Relaxed structures: Ti3Bi

In Ti3Bi, one Ti atom in 24 (10-fold site) was replaced by Zr or Hf. All runs used one cell of 32 atoms, in which the atoms and the lattice relaxed.

Ti3Bi (C2/c), relaxed in r2SCAN:
{"group": "C2/c", "cell": {"a": 11.986, "b": 10.749, "c": 5.311, "beta": 116.26}, "sites": [["Bi", "8f", 0.1631, 0.3369, 0.1633], ["Ti", "4e", 0, 0.0001, 0.75], ["Ti", "4e", 0, 0.4999, 0.75], ["Ti", "8f", 0.0739, 0.2094, 0.5741], ["Ti", "8f", 0.2093, 0.0739, 0.2095]]}

Ti3Bi (C2/c), relaxed in PBEsol:
{"group": "C2/c", "cell": {"a": 11.875, "b": 10.657, "c": 5.241, "beta": 116.18}, "sites": [["Bi", "8f", 0.1638, 0.3362, 0.1639], ["Ti", "4e", 0, 0, 0.75], ["Ti", "4e", 0, 0.5, 0.75], ["Ti", "8f", 0.0734, 0.2106, 0.5735], ["Ti", "8f", 0.2106, 0.0734, 0.2108]]}

Ti3Bi (C2/c), relaxed in HSE06:
{"group": "C2/c", "cell": {"a": 11.937, "b": 10.707, "c": 5.284, "beta": 116.23}, "sites": [["Bi", "8f", 0.1627, 0.3374, 0.1628], ["Ti", "4e", 0, 0.0001, 0.75], ["Ti", "4e", 0, 0.4998, 0.75], ["Ti", "8f", 0.0743, 0.2086, 0.5747], ["Ti", "8f", 0.2086, 0.0744, 0.2087]]}

Ti3Bi (C2/c), relaxed in HISS:
{"group": "C2/c", "cell": {"a": 11.94, "b": 10.682, "c": 5.343, "beta": 116.56}, "sites": [["Bi", "8f", 0.1623, 0.3376, 0.1622], ["Ti", "4e", 0, 0.0001, 0.25], ["Ti", "4e", 0, 0.5, 0.75], ["Ti", "8f", 0.0737, 0.2041, 0.5738], ["Ti", "8f", 0.2042, 0.0736, 0.2047]]}

Zr substituting for Ti (10-fold site) in Ti3Bi (C2/c), 1 in 24, relaxed in r2SCAN:
32
Lattice="-5.3805 5.3808 2.6656 5.3805 5.3808 2.6656 0 0.004 -10.6703" pbc="T T T"
Ti 0.814 2.327 -8.037
Bi -1.754 3.635 -8.02
Ti 3.12 4.598 -8.012
Ti 0.004 5.374 -6.662
Ti -3.043 4.571 -5.364
Ti 3.05 6.204 -5.376
Bi -1.75 7.146 -5.355
Ti -0.814 2.348 -5.313
Bi 1.764 3.625 -5.331
Ti 0.798 8.51 -5.344
Ti -0.002 0.012 -3.98
Ti -0.003 5.383 -4.003
Zr 5.378 5.383 -4.003
Ti -0.002 10.754 -4.027
Ti 0.798 2.257 -2.663
Bi -1.75 3.621 -2.652
Bi 1.764 7.141 -2.675
Ti -0.814 8.419 -2.694
Ti 3.05 4.562 -2.631
Ti -3.043 6.195 -2.643
Ti 0.004 5.393 -1.345
Ti -0.795 2.239 0.007
Bi 1.745 3.626 -0.006
Ti -3.137 4.59 -0.005
Ti 3.12 6.169 0.005
Bi -1.754 7.131 0.013
Ti 0.814 8.439 0.03
Ti 0.006 5.381 1.332
Ti 5.378 5.381 1.332
Ti -3.137 6.173 2.668
Bi 1.745 7.137 2.669
Ti -0.795 8.524 2.656

Zr substituting for Ti (10-fold site) in Ti3Bi (C2/c), 1 in 24, relaxed in PBEsol:
32
Lattice="-5.3354 5.3339 2.6333 5.3354 5.3339 2.6333 0 0.003 -10.5392" pbc="T T T"
Ti 0.797 2.31 -7.941
Bi -1.748 3.595 -7.917
Ti 3.078 4.555 -7.908
Ti 0.002 5.331 -6.582
Bi 1.752 3.589 -5.267
Ti -3.019 4.535 -5.303
Ti 3.029 6.139 -5.307
Bi -1.747 7.086 -5.283
Ti 0.786 8.414 -5.275
Ti -0.8 2.319 -5.241
Zr -5.332 5.336 -3.954
Ti -0.005 5.336 -3.954
Ti 0 10.664 -3.994
Ti 0 0.008 -3.913
Ti -0.8 8.352 -2.666
Ti 0.786 2.258 -2.632
Bi -1.747 3.586 -2.624
Ti 3.029 4.533 -2.6
Ti -3.019 6.136 -2.604
Bi 1.752 7.082 -2.64
Ti 0.002 5.34 -1.325
Ti -0.783 2.246 0.006
Bi 1.742 3.59 -0.004
Ti -3.088 4.55 -0.003
Ti 3.078 6.117 0
Bi -1.748 7.076 0.01
Ti 0.797 8.361 0.034
Ti 0.003 5.334 1.316
Ti 5.333 5.334 1.316
Ti -3.088 6.118 2.635
Bi 1.742 7.078 2.636
Ti -0.783 8.422 2.626

Zr substituting for Ti (10-fold site) in Ti3Bi (C2/c), 1 in 24, relaxed in HSE06:
32
Lattice="-5.3602 5.3604 2.6557 5.3602 5.3604 2.6557 0 0.0061 -10.6351" pbc="T T T"
Ti 0.816 2.325 -8.012
Bi -1.743 3.635 -7.999
Ti 3.126 4.588 -8.003
Ti 0.009 5.345 -6.632
Ti 3.031 6.204 -5.378
Ti -0.812 2.367 -5.305
Bi 1.77 3.621 -5.306
Ti -3.023 4.547 -5.338
Bi -1.74 7.119 -5.344
Ti 0.798 8.498 -5.337
Ti -0.003 0.026 -3.992
Ti -0.004 5.364 -3.991
Zr 5.348 5.364 -3.991
Ti -0.003 10.703 -3.99
Bi 1.77 7.108 -2.677
Ti -0.812 8.362 -2.678
Ti 0.798 2.231 -2.646
Bi -1.74 3.609 -2.638
Ti 3.031 4.525 -2.605
Ti -3.023 6.181 -2.645
Ti 0.009 5.384 -1.35
Ti -0.793 2.194 0.013
Bi 1.727 3.616 -0.009
Ti -3.16 4.573 -0.011
Ti 3.126 6.141 0.021
Bi -1.743 7.094 0.016
Ti 0.816 8.404 0.029
Ti 0.013 5.361 1.326
Ti 5.357 5.361 1.326
Ti -0.793 8.529 2.639
Ti -3.16 6.15 2.663
Bi 1.727 7.107 2.662

Zr substituting for Ti (10-fold site) in Ti3Bi (C2/c), 1 in 24, relaxed in HISS:
32
Lattice="-5.345 5.3467 2.6578 5.345 5.3467 2.6578 0 0.0001 -10.6313" pbc="T T T"
Ti 0.823 2.312 -8.003
Bi -1.733 3.623 -7.991
Ti 3.133 4.567 -8.001
Ti 0.015 5.312 -6.62
Ti 3.018 6.189 -5.37
Ti -0.81 2.372 -5.3
Bi 1.772 3.608 -5.299
Ti -3.013 4.529 -5.329
Bi -1.727 7.091 -5.347
Ti 0.796 8.488 -5.335
Ti -0.003 0.031 -4.003
Ti 0.008 5.347 -3.987
Zr 5.327 5.347 -3.987
Ti -0.003 10.663 -3.971
Bi 1.772 7.086 -2.674
Ti -0.81 8.321 -2.673
Ti 0.796 2.205 -2.639
Bi -1.727 3.602 -2.626
Ti 3.018 4.504 -2.604
Ti -3.013 6.165 -2.645
Ti 0.015 5.382 -1.354
Ti -0.796 2.158 0.025
Bi 1.71 3.612 -0.012
Ti -3.181 4.561 -0.006
Ti 3.133 6.126 0.027
Bi -1.733 7.07 0.017
Ti 0.823 8.382 0.029
Ti 0.007 5.347 1.329
Ti 5.338 5.347 1.329
Ti -0.796 8.535 2.632
Ti -3.181 6.132 2.664
Bi 1.71 7.081 2.67

Hf substituting for Ti (10-fold site) in Ti3Bi (C2/c), 1 in 24, relaxed in r2SCAN:
32
Lattice="-5.3799 5.3799 2.6681 5.3799 5.3799 2.6681 0 0.0016 -10.6758" pbc="T T T"
Ti 0.809 2.311 -8.037
Bi -1.754 3.633 -8.02
Ti 3.122 4.591 -8.018
Hf -0.001 0.001 -6.672
Ti 0.002 5.373 -6.665
Ti -3.06 4.57 -5.363
Ti 3.068 6.197 -5.371
Bi -1.752 7.14 -5.352
Ti -0.81 2.327 -5.319
Bi 1.762 3.626 -5.334
Ti 0.798 8.505 -5.348
Ti -0.001 0.011 -3.982
Ti -0.003 5.381 -4.004
Ti -0.001 10.751 -4.027
Ti 0.798 2.257 -2.66
Bi -1.752 3.622 -2.657
Bi 1.762 7.136 -2.674
Ti -0.81 8.435 -2.689
Ti 3.068 4.565 -2.637
Ti -3.06 6.192 -2.645
Ti 0.002 5.389 -1.343
Ti -0.795 2.241 0.003
Bi 1.747 3.627 -0.005
Ti -3.136 4.587 0
Ti 3.122 6.171 0.01
Bi -1.754 7.129 0.012
Ti 0.809 8.451 0.029
Ti 0.005 5.38 1.334
Ti 5.378 5.38 1.334
Ti -3.136 6.173 2.667
Bi 1.747 7.133 2.672
Ti -0.795 8.519 2.664

Hf substituting for Ti (10-fold site) in Ti3Bi (C2/c), 1 in 24, relaxed in PBEsol:
32
Lattice="-5.3331 5.3332 2.634 5.3331 5.3332 2.634 0 0.0016 -10.5394" pbc="T T T"
Ti 0.796 2.299 -7.937
Bi -1.746 3.59 -7.915
Ti 3.077 4.552 -7.911
Ti 0 5.33 -6.583
Bi 1.748 3.585 -5.268
Ti -3.025 4.537 -5.298
Ti 3.035 6.132 -5.301
Bi -1.745 7.084 -5.28
Ti 0.787 8.412 -5.278
Ti -0.8 2.307 -5.245
Hf -5.33 5.334 -3.953
Ti -0.003 5.334 -3.953
Ti 0 10.661 -3.989
Ti 0 0.007 -3.917
Ti -0.8 8.361 -2.661
Ti 0.787 2.256 -2.628
Bi -1.745 3.584 -2.626
Ti 3.035 4.537 -2.605
Ti -3.025 6.132 -2.608
Bi 1.748 7.083 -2.638
Ti 0 5.338 -1.323
Ti -0.783 2.246 0.002
Bi 1.742 3.588 -0.003
Ti -3.084 4.551 0.001
Ti 3.077 6.116 0.005
Bi -1.746 7.079 0.008
Ti 0.796 8.369 0.031
Ti 0.001 5.333 1.317
Ti 5.331 5.333 1.317
Ti -3.084 6.116 2.632
Bi 1.742 7.078 2.636
Ti -0.783 8.421 2.631

Hf substituting for Ti (10-fold site) in Ti3Bi (C2/c), 1 in 24, relaxed in HSE06:
32
Lattice="-5.3571 5.3562 2.6572 5.3571 5.3562 2.6572 0 0.004 -10.6369" pbc="T T T"
Ti 0.812 2.311 -8.013
Bi -1.744 3.627 -7.996
Ti 3.124 4.576 -8.001
Ti 0.003 5.344 -6.636
Ti 3.047 6.188 -5.366
Ti -0.813 2.341 -5.307
Bi 1.76 3.617 -5.31
Ti -3.032 4.542 -5.341
Bi -1.742 7.11 -5.339
Ti 0.797 8.483 -5.338
Ti 0 0.021 -3.984
Ti -0.006 5.359 -3.991
Hf 5.353 5.359 -3.991
Ti 0 10.696 -3.997
Bi 1.76 7.101 -2.671
Ti -0.813 8.376 -2.675
Ti 0.797 2.235 -2.644
Bi -1.742 3.607 -2.643
Ti 3.047 4.53 -2.616
Ti -3.032 6.175 -2.641
Ti 0.003 5.373 -1.346
Ti -0.792 2.203 0.009
Bi 1.73 3.616 -0.008
Ti -3.148 4.566 -0.004
Ti 3.124 6.141 0.019
Bi -1.744 7.09 0.014
Ti 0.812 8.406 0.031
Ti 0.008 5.357 1.328
Ti 5.355 5.357 1.328
Ti -0.792 8.51 2.646
Ti -3.148 6.147 2.659
Bi 1.73 7.098 2.664

Hf substituting for Ti (10-fold site) in Ti3Bi (C2/c), 1 in 24, relaxed in HISS:
32
Lattice="-5.3444 5.3425 2.658 5.3444 5.3425 2.658 0 -0.0004 -10.6313" pbc="T T T"
Ti 0.815 2.299 -8.003
Bi -1.738 3.618 -7.985
Ti 3.14 4.56 -7.996
Ti 0.003 5.319 -6.626
Ti 3.042 6.173 -5.352
Ti -0.813 2.339 -5.308
Bi 1.757 3.606 -5.31
Ti -3.023 4.524 -5.328
Bi -1.732 7.085 -5.339
Ti 0.794 8.478 -5.329
Ti 0 0.024 -3.995
Ti 0.003 5.342 -3.987
Hf 5.339 5.342 -3.987
Ti 0 10.661 -3.978
Bi 1.757 7.079 -2.664
Ti -0.813 8.346 -2.666
Ti 0.794 2.207 -2.645
Bi -1.732 3.6 -2.634
Ti 3.042 4.512 -2.621
Ti -3.023 6.161 -2.645
Ti 0.003 5.366 -1.347
Ti -0.791 2.168 0.019
Bi 1.718 3.612 -0.013
Ti -3.171 4.553 -0.001
Ti 3.14 6.125 0.023
Bi -1.738 7.066 0.012
Ti 0.815 8.386 0.029
Ti 0.003 5.342 1.329
Ti 5.341 5.342 1.329
Ti -0.791 8.517 2.639
Ti -3.171 6.132 2.659
Bi 1.718 7.073 2.671
